Relaxed surfaces of TaC2NbS2LiZr (P63mc)

Miller indices refer to the conventional cell with roughly a = 3.3 Å, c = 23.0 Å. A slab's termination, or an adsorbate's site, needn't be the most stable one. Unless it was free, the lattice is the bulk crystal's, which may come from another functional.

A (0001) slab (8 C, 4 Li, 4 Nb, 8 S, 4 Ta and 4 Zr atoms), relaxed in r2SCAN with the first 22 atoms held:
32
Lattice="3.3004 0 0 0 5.7165 0 0 0 38.4614" pbc="T T F"
C 0 1.905 12.103
C 1.65 4.764 12.103
Ta 1.65 0.953 13.339
Ta 0 3.811 13.339
C 0 0 14.608
C 1.65 2.858 14.608
Nb 0 1.905 15.808
Nb 1.65 4.764 15.808
S 0 0 17.493
S 1.65 2.858 17.493
Li 1.65 0.953 19.231
Li 0 3.811 19.231
S 0 1.905 20.822
S 1.65 4.764 20.822
Zr 0 0 22.556
Zr 1.65 2.858 22.556
C 1.65 0.953 23.834
C 0 3.811 23.834
Ta 0 1.905 25.069
Ta 1.65 4.764 25.069
C 0 0 26.339
C 1.65 2.858 26.339
Li 1.65 4.801 7.992
S 1.65 1.002 9.099
S 0 3.759 9.075
Zr 0 0.006 10.804
Zr 1.65 2.853 10.827
Nb 0 3.82 27.536
Nb 1.65 0.941 27.554
S 1.65 2.897 29.232
S 0 5.674 29.221
Li 0 1.872 30.392

A (0001) slab (4 C, 2 Li, 2 Nb, 4 S, 2 Ta and 2 Zr atoms), relaxed in r2SCAN with the first 9 atoms held:
16
Lattice="3.3004 0 0 -1.6502 2.8582 0 0 0 36.7238" pbc="T T F"
C 0 1.905 12.103
Ta 1.65 0.953 13.339
C 0 0 14.608
Nb 0 1.905 15.808
S 0 0 17.493
Li 1.65 0.953 19.231
S 0 1.905 20.822
Zr 0 0 22.556
C 1.65 0.953 23.834
Li 0 1.905 7.781
S 1.65 0.953 9.048
Zr 0 0 10.842
Ta 0 1.905 25.096
C 0 0 26.311
Nb 1.65 0.953 27.535
S 0 0 29.165
